Relaxed point defects in MgPb2Se3 (P21/m)

Each is one defect in a periodic cell, named by the atoms that it adds and removes. Nearby atoms may have rearranged, and its site needn't be the most stable one. Unless it was free, the lattice is the bulk crystal's, which may come from another functional.

Se in place of one Mg atom (Mg7Pb16Se25, charge +2), loosely relaxed in r2SCAN+rVV10:
48
Lattice="7.3265 -8.3367 -0.0271 -7.3265 -8.3367 0.0271 -7.2339 0 -10.2166" pbc="T T T"
Se -5.662 -3.129 -10.155
Se -5.672 -11.47 -10.141
Se -13.021 -7.314 -10.127
Se -5.647 -7.291 -10.135
Pb -10.315 -11.456 -8.562
Pb -3 -11.481 -8.598
Mg -6.655 -9.385 -8.578
Pb -10.179 -7.289 -8.6
Pb -3.018 -7.299 -8.567
Mg -6.659 -5.196 -8.575
Mg -6.639 -13.527 -8.535
Mg -6.663 -1.079 -8.533
Se -0.428 -11.458 -7.059
Se -4.314 -13.513 -6.974
Se -7.751 -11.454 -7.015
Se -7.77 -7.289 -7.041
Se -0.361 -7.29 -7.027
Se -4.394 -1.088 -6.976
Se -4.391 -9.377 -6.93
Se -4.391 -5.204 -6.945
Pb -1.779 -9.403 -5.156
Pb -1.776 -5.227 -5.152
Pb -1.763 -13.549 -5.147
Pb -5.483 -11.462 -5.113
Pb -9.089 -9.372 -5.091
Pb -5.444 -7.284 -5.053
Pb 1.838 -7.3 -5.103
Pb -5.467 -3.102 -5.107
Se -2.829 -15.621 -3.255
Se -2.834 -11.471 -3.275
Se -2.879 -7.304 -3.307
Se -2.855 -3.127 -3.288
Se -6.812 -9.38 -3.183
Se 0.519 -9.36 -3.242
Se 0.507 -5.238 -3.243
Se -6.83 -5.238 -3.134
Mg -0.565 -11.439 -1.677
Mg -0.576 -7.298 -1.659
Mg -0.568 -3.141 -1.678
Pb -4.214 -9.412 -1.621
Pb 3.005 -9.382 -1.635
Pb -4.22 -5.174 -1.617
Pb 2.982 -5.194 -1.638
Se -0.555 -15.605 -1.541
Se -1.557 -13.607 -0.088
Se -1.577 -9.39 -0.082
Se 5.794 -9.312 -0.136
Se -1.584 -5.209 -0.079

Se in place of one Mg atom (Mg7Pb16Se25, charge -2), loosely relaxed in r2SCAN+rVV10:
48
Lattice="7.3265 -8.3367 -0.0271 -7.3265 -8.3367 0.0271 -7.2339 0 -10.2166" pbc="T T T"
Se -5.475 -11.346 -10.179
Se -1.509 -9.72 -10.237
Se -5.699 -7.309 -10.197
Se -5.599 -3.16 -10.15
Se -8.426 -12.967 -10.088
Se -12.824 -7.297 -10.052
Pb -2.922 -7.423 -8.753
Pb -2.9 -11.541 -8.6
Mg -6.622 -9.371 -8.57
Pb -10.335 -7.315 -8.569
Mg -6.635 -5.249 -8.588
Mg -6.642 -1.079 -8.635
Mg -6.466 -13.579 -8.481
Pb -10.381 -11.407 -8.506
Se -0.52 -7.293 -7.209
Se -7.67 -11.444 -6.981
Se -7.66 -7.319 -6.984
Se -4.378 -5.246 -6.971
Se -7.685 -3.158 -6.992
Se -4.445 -1.01 -6.984
Se -4.386 -13.598 -6.876
Se -4.369 -9.424 -6.906
Pb -1.743 -9.427 -5.166
Pb 1.751 -7.309 -5.225
Pb -1.758 -5.263 -5.176
Pb -1.696 -13.588 -5.126
Pb -9.021 -9.433 -5.1
Pb -5.482 -7.321 -5.059
Pb -5.45 -3.171 -5.059
Pb -5.474 -11.444 -5.003
Se -3.219 -15.682 -3.719
Se -2.777 -11.474 -3.271
Se -2.832 -7.325 -3.283
Se -6.74 -5.078 -3.283
Se -2.812 -3.164 -3.288
Se -6.805 -9.493 -3.226
Se 0.537 -9.366 -3.217
Se 0.47 -5.263 -3.226
Mg -0.46 -11.312 -1.765
Pb 3.143 -5.378 -1.76
Pb 3.182 -9.356 -1.669
Mg -0.592 -7.318 -1.652
Mg -0.56 -3.235 -1.671
Pb -4.316 -9.382 -1.603
Pb -4.32 -5.244 -1.606
Se -1.665 -14.96 -0.975
Se -1.581 -9.354 -0.061
Se -1.565 -5.265 -0.082

Se in place of one Mg atom (Mg7Pb16Se25, charge -4), relaxed in r2SCAN+rVV10:
48
Lattice="7.3265 -8.3367 -0.0271 -7.3265 -8.3367 0.0271 -7.2339 0 -10.2166" pbc="T T T"
Se -5.699 -7.304 -10.22
Se -5.535 -11.443 -10.125
Se -12.839 -7.301 -10.097
Se -5.504 -3.164 -10.112
Se -8.773 -12.978 -9.998
Se -1.471 -9.966 -10.039
Pb -2.731 -7.247 -9.082
Mg -6.611 -13.462 -8.59
Mg -6.536 -9.339 -8.606
Mg -6.559 -5.271 -8.617
Mg -6.604 -1.122 -8.628
Pb -2.99 -11.637 -8.467
Pb -10.433 -7.313 -8.476
Pb -10.262 -11.313 -8.404
Se -0.577 -7.304 -7.365
Se -7.625 -7.325 -6.981
Se -4.58 -13.664 -6.875
Se -7.622 -11.401 -6.896
Se -4.334 -9.377 -6.936
Se -4.348 -5.21 -6.93
Se -7.674 -3.217 -6.942
Se -4.614 -0.929 -6.883
Pb -1.651 -13.567 -5.165
Pb 1.423 -7.297 -5.214
Pb -1.693 -5.231 -5.158
Pb -8.956 -9.395 -5.067
Pb -1.669 -9.403 -5.141
Pb -5.402 -7.291 -5.107
Pb -5.407 -11.433 -4.977
Pb -5.436 -3.163 -4.994
Se -3.43 -15.627 -4.042
Se -2.725 -11.463 -3.303
Se -2.801 -7.311 -3.28
Se -2.736 -3.175 -3.292
Se -6.749 -9.51 -3.207
Se -6.768 -5.12 -3.232
Se 0.506 -9.415 -3.144
Se 0.473 -5.195 -3.138
Pb 3.464 -5.456 -1.792
Pb 3.551 -9.159 -1.744
Mg -0.493 -11.363 -1.609
Pb -4.268 -9.386 -1.569
Mg -0.561 -7.307 -1.628
Pb -4.298 -5.207 -1.583
Mg -0.483 -3.262 -1.583
Se -1.706 -15.617 -1.453
Se -1.58 -9.311 -0.032
Se -1.581 -5.323 -0.028

Se in place of one Mg atom (Mg7Pb16Se25, charge -1, atomic moments summing to 0.7 μB), relaxed in r2SCAN+rVV10:
48
Lattice="7.3265 -8.3367 -0.0271 -7.3265 -8.3367 0.0271 -7.2339 0 -10.2166" pbc="T T T"
Se -8.573 -13.148 -10.191
Se -5.529 -11.388 -10.181
Se -1.462 -9.658 -10.236
Se -5.687 -7.299 -10.161
Se -5.59 -3.171 -10.153
Se -12.828 -7.3 -10.046
Pb -2.914 -11.53 -8.604
Mg -6.643 -9.393 -8.569
Pb -2.998 -7.36 -8.641
Pb -10.325 -7.31 -8.581
Mg -6.657 -5.238 -8.566
Mg -6.621 -1.056 -8.601
Mg -6.49 -13.571 -8.523
Pb -10.353 -11.393 -8.513
Se -0.484 -7.274 -7.153
Se -7.672 -11.482 -7.024
Se -7.653 -7.321 -6.987
Se -7.682 -3.137 -7.016
Se -4.42 -1.016 -6.977
Se -4.341 -13.581 -6.916
Se -4.337 -9.387 -6.949
Se -4.352 -5.226 -6.937
Pb -1.692 -13.556 -5.166
Pb -1.752 -9.42 -5.152
Pb 1.802 -7.313 -5.213
Pb -1.77 -5.243 -5.184
Pb -9.03 -9.424 -5.104
Pb -5.471 -11.451 -5.028
Pb -5.507 -7.308 -5.032
Pb -5.465 -3.152 -5.037
Se -3.108 -15.638 -3.636
Se -2.81 -11.481 -3.29
Se -2.808 -7.312 -3.285
Se -6.751 -5.079 -3.279
Se -2.815 -3.147 -3.278
Se -6.794 -9.5 -3.248
Se 0.547 -9.35 -3.214
Se 0.528 -5.245 -3.216
Mg -0.473 -11.343 -1.759
Pb 3.139 -9.355 -1.651
Pb 3.012 -5.282 -1.683
Mg -0.553 -3.201 -1.679
Pb -4.306 -9.368 -1.621
Mg -0.596 -7.32 -1.639
Pb -4.314 -5.243 -1.61
Se -1.616 -15.241 -1.073
Se -1.564 -9.395 -0.082
Se -1.558 -5.25 -0.092

Se in place of one Mg atom (Mg7Pb16Se25, charge -3, atomic moments summing to 0.6 μB), relaxed in r2SCAN+rVV10:
48
Lattice="7.3265 -8.3367 -0.0271 -7.3265 -8.3367 0.0271 -7.2339 0 -10.2166" pbc="T T T"
Se -5.47 -11.377 -10.163
Se -5.708 -7.308 -10.212
Se -8.575 -13.006 -10.065
Se -1.448 -9.873 -10.106
Se -12.843 -7.298 -10.075
Se -5.537 -3.183 -10.144
Pb -2.884 -7.363 -8.835
Mg -6.514 -13.496 -8.567
Mg -6.581 -9.367 -8.591
Mg -6.599 -5.262 -8.597
Mg -6.597 -1.103 -8.621
Pb -2.931 -11.612 -8.529
Pb -10.3 -11.392 -8.501
Pb -10.371 -7.313 -8.534
Se -0.553 -7.299 -7.276
Se -7.637 -7.323 -6.981
Se -4.367 -5.232 -6.957
Se -7.658 -3.185 -6.969
Se -4.483 -0.997 -6.956
Se -4.489 -13.633 -6.87
Se -7.644 -11.429 -6.948
Se -4.356 -9.411 -6.924
Pb -1.666 -13.556 -5.157
Pb 1.616 -7.33 -5.249
Pb -1.734 -5.249 -5.177
Pb -8.984 -9.433 -5.112
Pb -1.68 -9.413 -5.132
Pb -5.444 -7.311 -5.075
Pb -5.444 -11.438 -4.993
Pb -5.436 -3.169 -5.006
Se -3.287 -15.651 -3.901
Se -2.745 -11.468 -3.28
Se -2.819 -7.321 -3.286
Se -2.772 -3.156 -3.275
Se -6.8 -9.494 -3.202
Se 0.544 -9.393 -3.163
Se 0.449 -5.256 -3.211
Se -6.755 -5.115 -3.248
Pb 3.245 -5.397 -1.788
Mg -0.46 -11.343 -1.667
Pb 3.444 -9.176 -1.663
Pb -4.297 -9.382 -1.594
Mg -0.581 -7.325 -1.646
Pb -4.302 -5.216 -1.591
Mg -0.521 -3.263 -1.636
Se -1.777 -15.322 -1.172
Se -1.562 -5.301 -0.064
Se -1.586 -9.333 -0.046

Se in place of one Pb atom (Mg8Pb15Se25, charge +2), loosely relaxed in r2SCAN+rVV10:
48
Lattice="7.3265 -8.3367 -0.0271 -7.3265 -8.3367 0.0271 -7.2339 0 -10.2166" pbc="T T T"
Se -5.763 -11.399 -10.13
Se -9.003 -9.079 -10.069
Se -5.689 -7.298 -10.114
Se -9.037 -5.536 -10.051
Se -5.78 -3.201 -10.14
Se -12.597 -7.288 -9.896
Se -10.225 -7.305 -8.722
Pb -10.303 -11.501 -8.576
Pb -3.002 -11.435 -8.614
Pb -2.909 -7.291 -8.644
Mg -6.639 -13.517 -8.531
Mg -6.641 -9.349 -8.511
Mg -6.647 -5.252 -8.512
Mg -6.627 -1.067 -8.537
Se -0.409 -7.289 -7.056
Se -4.283 -13.595 -7.002
Se -7.751 -11.478 -7.004
Se -0.418 -11.463 -7.031
Se -7.834 -7.308 -7.01
Se -4.298 -0.964 -7.016
Se -4.37 -9.395 -6.942
Se -4.368 -5.175 -6.936
Pb -1.798 -13.582 -5.198
Pb -5.455 -3.071 -5.164
Pb -5.439 -11.46 -5.121
Pb -9.129 -9.404 -5.144
Pb -1.759 -9.4 -5.118
Pb -5.444 -7.279 -5.139
Pb 1.83 -7.269 -5.139
Pb -1.767 -5.22 -5.117
Se -2.939 -15.644 -3.342
Se -6.769 -9.295 -3.258
Se -2.939 -7.309 -3.284
Se -6.776 -5.284 -3.256
Se -2.843 -11.472 -3.231
Se -2.801 -3.13 -3.198
Se 0.445 -9.402 -3.112
Se 0.438 -5.198 -3.11
Mg -0.759 -15.613 -1.825
Mg -0.475 -11.675 -1.814
Mg -0.467 -2.906 -1.807
Mg -0.56 -7.299 -1.663
Pb -4.292 -5.175 -1.659
Pb -4.304 -9.397 -1.627
Pb 3.021 -9.373 -1.601
Pb 3.007 -5.222 -1.605
Se -1.478 -13.612 -0.107
Se 5.872 -9.286 -0.136

Se in place of one Pb atom (Mg8Pb15Se25, charge +1, atomic moments summing to 0.7 μB), loosely relaxed in r2SCAN+rVV10:
48
Lattice="7.3265 -8.3367 -0.0271 -7.3265 -8.3367 0.0271 -7.2339 0 -10.2166" pbc="T T T"
Se -13.131 -7.283 -10.181
Se -5.783 -11.401 -10.137
Se -5.673 -7.294 -10.104
Se -5.81 -3.193 -10.145
Se -8.909 -9.085 -10.032
Se -8.951 -5.522 -10.046
Se -10.08 -7.323 -8.845
Mg -6.674 -13.56 -8.579
Pb -10.32 -11.479 -8.577
Pb -2.999 -11.457 -8.605
Pb -2.925 -7.297 -8.644
Mg -6.674 -1.031 -8.585
Mg -6.607 -9.346 -8.465
Mg -6.619 -5.252 -8.466
Se -4.338 -0.936 -7.062
Se -4.345 -13.619 -7.031
Se -7.766 -11.492 -7.002
Se -0.42 -11.449 -7.021
Se -0.437 -7.302 -7.026
Se -4.343 -9.407 -6.945
Se -4.328 -5.165 -6.934
Se -7.612 -7.305 -6.84
Pb -1.796 -13.587 -5.202
Pb -5.434 -11.501 -5.15
Pb -9.118 -9.37 -5.17
Pb 1.885 -7.265 -5.191
Pb -5.44 -3.03 -5.156
Pb -1.756 -9.398 -5.08
Pb -5.395 -7.279 -5.098
Pb -1.764 -5.222 -5.082
Se -2.858 -15.635 -3.294
Se -6.762 -9.327 -3.274
Se -6.756 -5.231 -3.295
Se -2.869 -11.46 -3.226
Se -2.83 -7.312 -3.164
Se -2.831 -3.153 -3.202
Se 0.443 -9.414 -3.127
Se 0.456 -5.183 -3.131
Mg -0.488 -11.667 -1.841
Mg -0.484 -2.919 -1.836
Mg -0.615 -15.623 -1.718
Mg -0.52 -7.293 -1.676
Pb 3.034 -9.386 -1.623
Pb -4.346 -9.345 -1.567
Pb -4.341 -5.24 -1.58
Pb 3.024 -5.204 -1.621
Se -1.591 -13.522 -0.109
Se 5.718 -9.401 -0.129

Mg in place of one Se atom (Mg9Pb16Se23, charge +2), loosely relaxed in r2SCAN+rVV10:
48
Lattice="7.3265 -8.3367 -0.0271 -7.3265 -8.3367 0.0271 -7.2339 0 -10.2166" pbc="T T T"
Se -5.627 -7.304 -10.159
Se -5.599 -3.189 -10.154
Se -5.643 -11.413 -10.112
Mg -6.493 -15.637 -9.826
Pb -10.289 -7.268 -8.712
Pb -10.261 -11.464 -8.631
Pb -2.93 -11.444 -8.648
Pb -2.903 -7.283 -8.647
Mg -6.664 -9.318 -8.546
Mg -6.666 -5.285 -8.549
Mg -6.644 -13.086 -8.3
Mg -6.677 -1.544 -8.349
Se -0.178 -7.264 -7.334
Se -4.411 -1.094 -7.077
Se -4.27 -13.481 -6.997
Se -7.754 -7.311 -7.027
Se -4.33 -5.196 -6.966
Se -0.479 -11.61 -6.927
Se -7.776 -11.331 -6.884
Se -4.297 -9.361 -6.932
Pb 1.826 -7.297 -5.197
Pb -1.838 -13.555 -5.091
Pb -9.146 -9.378 -5.096
Pb -1.801 -9.414 -5.069
Pb -5.465 -7.266 -5.141
Pb -1.802 -5.24 -5.086
Pb -5.424 -11.388 -5.041
Pb -5.377 -3.142 -5.042
Se -3.045 -15.651 -3.342
Se -6.835 -9.359 -3.262
Se -2.848 -3.207 -3.276
Se -2.783 -11.429 -3.246
Se 0.598 -9.361 -3.204
Se -2.847 -7.305 -3.228
Se -6.763 -5.223 -3.219
Se 0.583 -5.213 -3.227
Mg -0.801 -15.615 -2.139
Mg -0.501 -11.469 -1.668
Mg -0.561 -7.29 -1.657
Mg -0.518 -3.123 -1.697
Pb 2.996 -9.397 -1.588
Pb 3.008 -5.21 -1.618
Pb -4.346 -9.222 -1.479
Pb -4.302 -5.365 -1.489
Se -1.232 -13.723 -0.127
Se -1.581 -9.385 -0.105
Se 6.133 -9.218 -0.145
Se -1.538 -5.175 -0.103

Mg in place of one Se atom (Mg9Pb16Se23, charge +4), loosely relaxed in r2SCAN+rVV10:
48
Lattice="7.3265 -8.3367 -0.0271 -7.3265 -8.3367 0.0271 -7.2339 0 -10.2166" pbc="T T T"
Se -12.748 -7.288 -10.007
Se -5.944 -7.306 -9.994
Mg -6.754 -9.8 -8.779
Pb -2.489 -7.316 -8.781
Mg -6.749 -4.772 -8.75
Pb -10.353 -11.483 -8.578
Pb -3.022 -11.456 -8.608
Mg -6.626 -13.528 -8.519
Mg -6.612 -1.056 -8.518
Pb -10.371 -7.294 -8.441
Mg -5.136 -7.29 -7.699
Se -7.831 -11.476 -7.004
Se -0.516 -11.435 -7.001
Se -0.364 -7.285 -7.033
Se -4.389 -13.486 -6.887
Se -4.55 -9.491 -6.883
Se -4.632 -5.067 -6.889
Se -4.424 -1.095 -6.888
Pb -1.83 -9.389 -5.163
Pb -1.796 -5.227 -5.172
Pb -1.837 -13.585 -5.116
Pb -9.172 -9.388 -5.09
Pb -5.615 -11.504 -5
Pb 1.875 -7.289 -5.041
Pb -5.624 -3.047 -4.987
Pb -5.584 -7.293 -4.647
Se -2.869 -11.601 -3.363
Se -3.036 -7.291 -3.395
Se -2.821 -3.004 -3.325
Se -2.963 -15.646 -3.247
Se 0.389 -5.279 -3.183
Se 0.446 -13.585 -3.141
Se -6.873 -9.35 -3.146
Se 0.396 -9.301 -3.144
Mg -0.679 -15.631 -1.715
Mg -0.632 -11.396 -1.683
Mg -0.617 -3.198 -1.693
Pb -4.309 -9.361 -1.595
Pb 3.004 -9.373 -1.607
Mg -0.72 -7.293 -1.591
Pb -4.294 -5.199 -1.593
Pb 3.005 -5.226 -1.628
Se -1.547 -13.59 -0.094
Se -1.705 -9.421 -0.062
Se 5.839 -9.32 -0.111
Se -1.682 -5.19 -0.057
Se 1.558 -11.578 -0.012
Se 1.56 -3.028 -0.034

Mg in place of one Se atom (Mg9Pb16Se23, charge -2), relaxed in r2SCAN+rVV10:
48
Lattice="7.3265 -8.3367 -0.0271 -7.3265 -8.3367 0.0271 -7.2339 0 -10.2166" pbc="T T T"
Se -5.675 -3.055 -10.171
Se -5.865 -11.603 -10.069
Se -5.872 -7.252 -10.133
Se -12.84 -7.219 -10.05
Pb -3.147 -11.384 -8.684
Pb -10.379 -11.458 -8.647
Mg -6.711 -9.397 -8.576
Pb -10.269 -7.188 -8.587
Pb -2.923 -7.236 -8.619
Mg -6.704 -5.039 -8.574
Mg -6.707 -1.032 -8.638
Mg -6.658 -13.615 -8.497
Se -4.419 -1.031 -7.151
Se -7.705 -11.604 -7.074
Se -0.494 -11.324 -7.124
Se -0.468 -7.3 -7.098
Se -7.694 -7.246 -7.06
Se -4.277 -13.409 -7.013
Se -4.481 -5.134 -6.951
Se -4.447 -9.321 -6.944
Pb -9.259 -9.263 -5.595
Pb -1.811 -9.373 -5.194
Pb -1.688 -5.225 -5.172
Pb -5.549 -2.884 -5.169
Pb -5.529 -11.53 -5.109
Pb -5.499 -7.188 -5.096
Pb -1.967 -13.738 -5.004
Pb 3.213 -7.477 -4.188
Se -2.949 -11.448 -3.308
Se -2.919 -7.264 -3.279
Se -2.806 -3.098 -3.311
Se -6.873 -9.264 -3.247
Se -6.818 -5.155 -3.222
Se 0.427 -5.17 -3.223
Se 0.282 -9.473 -3.11
Mg -2.07 -0.648 -2.723
Pb 3.119 -5.414 -1.842
Mg -0.693 -11.469 -1.654
Mg -0.671 -7.23 -1.71
Mg -0.497 -3.246 -1.686
Pb -4.282 -9.403 -1.613
Pb -4.294 -5.069 -1.643
Mg -0.224 -15.338 -1.49
Pb 2.626 -9.212 -1.548
Se 5.83 -9.169 -0.251
Se -1.648 -13.569 -0.181
Se -1.69 -9.367 -0.056
Se -1.618 -5.135 -0.082

Mg in place of one Se atom (Mg9Pb16Se23, charge -4), loosely relaxed in r2SCAN+rVV10:
48
Lattice="7.3265 -8.3367 -0.0271 -7.3265 -8.3367 0.0271 -7.2339 0 -10.2166" pbc="T T T"
Se -5.759 -11.583 -10.172
Se -5.809 -7.362 -10.177
Se -5.73 -3.07 -10.12
Se -12.961 -7.294 -10.029
Mg -6.858 -13.542 -8.682
Pb -3.116 -11.593 -8.584
Pb -10.41 -11.44 -8.597
Mg -6.647 -9.58 -8.599
Pb -2.976 -7.385 -8.618
Mg -6.661 -5.27 -8.578
Mg -6.669 -1.028 -8.552
Pb -10.297 -7.2 -8.319
Se -4.823 -13.428 -7.059
Se -7.873 -11.575 -7.096
Se -0.545 -7.294 -7.113
Se -7.697 -3.053 -7.085
Se -4.317 -9.455 -6.991
Se -7.415 -7.557 -7.029
Se -4.366 -1.106 -7.037
Se -4.427 -5.239 -6.948
Pb -2.029 -13.926 -5.931
Pb -1.782 -5.281 -5.2
Pb -5.634 -11.563 -5.101
Pb -1.693 -9.482 -5.146
Pb -5.413 -7.347 -5.05
Pb -5.506 -2.999 -5.097
Pb -9.227 -9.25 -4.994
Pb 3.249 -7.25 -4.246
Se -3.001 -11.446 -3.309
Se -6.737 -5.301 -3.301
Se 0.431 -9.485 -3.154
Se -2.809 -7.367 -3.243
Se 0.316 -5.104 -3.189
Se -2.871 -3.211 -3.247
Mg -1.97 -13.817 -3.109
Se -6.856 -9.332 -3.12
Pb 3.214 -9.211 -1.87
Pb 2.731 -5.428 -1.668
Mg -0.592 -11.312 -1.589
Mg -0.661 -7.36 -1.642
Pb -4.298 -5.247 -1.598
Mg -0.641 -3.16 -1.616
Pb -4.286 -9.449 -1.528
Mg -0.371 -15.852 -1.439
Se -1.643 -13.647 -0.392
Se 5.726 -9.421 -0.101
Se -1.628 -9.434 -0.032
Se -1.579 -5.267 -0.048

Mg in place of one Se atom (Mg9Pb16Se23, charge +3, atomic moments summing to 0.4 μB), relaxed in r2SCAN+rVV10:
48
Lattice="7.3265 -8.3367 -0.0271 -7.3265 -8.3367 0.0271 -7.2339 0 -10.2166" pbc="T T T"
Se -5.575 -3.194 -10.174
Se -5.609 -11.417 -10.129
Se -5.648 -7.304 -10.136
Mg -6.806 -15.623 -9.721
Pb -10.221 -7.273 -8.691
Pb -10.261 -11.463 -8.606
Pb -2.922 -11.446 -8.634
Pb -2.976 -7.281 -8.622
Mg -6.661 -5.277 -8.552
Mg -6.647 -9.322 -8.543
Mg -6.611 -13.047 -8.29
Mg -6.649 -1.574 -8.347
Se -0.229 -7.257 -7.269
Se -4.389 -1.074 -7.091
Se -4.269 -13.481 -7.014
Se -7.839 -7.31 -7.01
Se -4.348 -5.206 -6.966
Se -7.761 -11.304 -6.895
Se -4.298 -9.36 -6.934
Se -7.784 -3.293 -6.905
Pb 1.841 -7.291 -5.191
Pb -1.829 -13.56 -5.115
Pb -5.426 -11.399 -5.053
Pb -9.144 -9.38 -5.111
Pb -1.792 -9.426 -5.089
Pb -5.427 -7.272 -5.113
Pb -1.794 -5.223 -5.095
Pb -5.385 -3.133 -5.06
Se -3.036 -15.65 -3.363
Se -6.832 -9.363 -3.269
Se -2.848 -7.308 -3.297
Se -2.818 -11.382 -3.178
Se 0.598 -9.359 -3.209
Se -6.76 -5.212 -3.24
Se 0.584 -5.221 -3.237
Se -2.881 -3.252 -3.197
Mg -0.791 -15.613 -2.183
Mg -0.477 -11.459 -1.671
Mg -0.547 -7.294 -1.666
Mg -0.499 -3.133 -1.699
Pb 2.993 -9.369 -1.592
Pb 2.999 -5.235 -1.619
Pb -4.246 -9.329 -1.533
Pb -4.246 -5.286 -1.528
Se -1.23 -13.706 -0.135
Se -1.555 -9.396 -0.106
Se 6.137 -9.235 -0.146
Se -1.515 -5.176 -0.109

Mg in place of one Se atom (Mg9Pb16Se23, charge -1, atomic moments summing to 0.5 μB), relaxed in r2SCAN+rVV10:
48
Lattice="7.3265 -8.3367 -0.0271 -7.3265 -8.3367 0.0271 -7.2339 0 -10.2166" pbc="T T T"
Se -5.651 -3.082 -10.198
Se -5.868 -11.6 -10.078
Se -5.856 -7.258 -10.135
Se -12.829 -7.237 -10.026
Pb -3.128 -11.368 -8.706
Pb -10.385 -11.436 -8.614
Mg -6.692 -9.378 -8.597
Pb -10.253 -7.186 -8.585
Pb -2.942 -7.248 -8.607
Mg -6.687 -5.054 -8.593
Mg -6.68 -1.026 -8.641
Mg -6.643 -13.609 -8.483
Se -0.484 -11.318 -7.157
Se -7.713 -11.538 -7.053
Se -0.465 -7.289 -7.076
Se -4.274 -13.381 -7.029
Se -7.702 -7.262 -7.04
Se -4.401 -0.976 -7.026
Se -4.438 -9.32 -6.939
Se -4.484 -5.139 -6.942
Pb -9.141 -9.331 -5.587
Pb -1.805 -9.362 -5.236
Pb -1.678 -5.246 -5.154
Pb -5.573 -2.94 -5.167
Pb -5.504 -11.513 -5.093
Pb -5.492 -7.194 -5.079
Pb -1.974 -13.735 -5.042
Pb 3.015 -7.464 -4.326
Se -2.952 -11.484 -3.296
Se -2.908 -7.265 -3.293
Se -2.822 -3.077 -3.306
Se 0.472 -13.521 -3.228
Se -6.908 -9.271 -3.242
Se 0.471 -5.198 -3.224
Se 0.256 -9.491 -3.113
Mg -2.132 -0.596 -2.737
Pb 3.202 -5.433 -1.849
Mg -0.668 -7.237 -1.699
Pb -4.289 -5.08 -1.655
Mg -0.497 -3.235 -1.71
Mg -0.699 -11.476 -1.648
Pb -4.281 -9.393 -1.622
Pb 2.593 -9.266 -1.572
Mg -0.217 -15.333 -1.442
Se 5.823 -9.126 -0.272
Se -1.665 -13.531 -0.13
Se -1.708 -9.364 -0.057
Se -1.609 -5.138 -0.096

Mg in place of one Se atom (Mg9Pb16Se23, charge -3, atomic moments summing to 0.5 μB), loosely relaxed in r2SCAN+rVV10:
48
Lattice="7.3265 -8.3367 -0.0271 -7.3265 -8.3367 0.0271 -7.2339 0 -10.2166" pbc="T T T"
Se -5.803 -11.597 -10.162
Se -5.837 -7.358 -10.169
Se -5.719 -3.086 -10.1
Se -12.863 -7.297 -10.023
Pb -3.149 -11.499 -8.69
Mg -6.817 -13.565 -8.65
Pb -10.409 -11.46 -8.577
Mg -6.663 -9.579 -8.58
Pb -2.955 -7.379 -8.625
Mg -6.684 -5.252 -8.586
Mg -6.658 -1.022 -8.541
Pb -10.279 -7.267 -8.383
Se -4.654 -13.426 -7.118
Se -7.817 -11.59 -7.058
Se -0.423 -11.39 -7.127
Se -7.5 -7.524 -7.052
Se -0.512 -7.273 -7.115
Se -4.364 -9.444 -6.969
Se -4.444 -5.249 -6.963
Se -4.374 -1.115 -7.016
Pb -2.009 -13.876 -5.839
Pb -1.678 -9.446 -5.15
Pb -1.802 -5.271 -5.217
Pb -5.579 -11.602 -5.103
Pb -5.444 -7.364 -5.078
Pb -5.545 -3.03 -5.121
Pb -9.235 -9.261 -4.979
Pb 3.25 -7.223 -4.216
Se -2.926 -11.467 -3.326
Se -2.854 -7.359 -3.254
Se -6.817 -5.329 -3.293
Se -2.895 -3.182 -3.275
Se 0.45 -9.479 -3.156
Se -6.823 -9.383 -3.166
Se 0.279 -5.124 -3.179
Mg -2.032 -13.87 -2.931
Pb 3.208 -9.208 -1.828
Mg -0.672 -7.354 -1.67
Mg -0.599 -11.314 -1.616
Pb -4.267 -9.479 -1.57
Pb 2.648 -5.413 -1.633
Pb -4.314 -5.214 -1.631
Mg -0.65 -3.156 -1.63
Mg -7.586 -7.52 -1.439
Se -1.634 -13.677 -0.33
Se 5.812 -9.369 -0.139
Se -1.648 -9.41 -0.027
Se -1.633 -5.249 -0.047

Pb in place of one Se atom (Mg8Pb17Se23, charge -2), relaxed in r2SCAN+rVV10:
48
Lattice="7.3265 -8.3367 -0.0271 -7.3265 -8.3367 0.0271 -7.2339 0 -10.2166" pbc="T T T"
Se -5.648 -11.516 -10.159
Se -5.604 -7.299 -10.169
Se -5.627 -3.061 -10.154
Se -13.167 -7.308 -10.133
Mg -6.67 -13.594 -8.586
Pb -2.923 -11.485 -8.597
Pb -10.254 -11.44 -8.571
Mg -6.606 -9.563 -8.619
Pb -2.995 -7.304 -8.589
Mg -6.599 -5.025 -8.63
Mg -6.673 -0.999 -8.584
Pb -10.3 -7.281 -8.548
Se -0.387 -11.369 -7.058
Pb -7.655 -7.287 -7.12
Se -7.71 -11.558 -7.009
Se -0.437 -7.302 -6.996
Se -4.441 -13.552 -6.943
Se -4.339 -9.407 -6.932
Se -4.333 -5.184 -6.922
Se -4.427 -1.02 -6.95
Pb -1.696 -13.65 -5.242
Pb -9.001 -9.274 -5.233
Pb -1.783 -9.409 -5.118
Pb 1.853 -7.278 -5.114
Pb -1.791 -5.21 -5.122
Pb -5.451 -11.456 -5.045
Pb -5.551 -7.274 -5
Pb -5.446 -3.108 -5.043
Se -2.856 -15.638 -3.257
Se 0.481 -13.511 -3.162
Se -2.912 -11.414 -3.224
Se 0.509 -9.404 -3.213
Se -2.697 -7.303 -3.194
Se 0.525 -5.184 -3.214
Se -2.951 -3.205 -3.248
Se -6.852 -9.415 -3.14
Mg -0.618 -15.626 -1.65
Mg -0.609 -11.46 -1.651
Pb 3.066 -9.39 -1.667
Pb 3.073 -5.202 -1.654
Mg -0.599 -3.125 -1.666
Pb -4.239 -9.337 -1.614
Mg -0.531 -7.297 -1.621
Pb -4.225 -5.258 -1.593
Se -1.626 -13.527 -0.058
Se -1.546 -9.421 -0.096
Se 5.679 -9.412 -0.099
Se -1.52 -5.163 -0.119
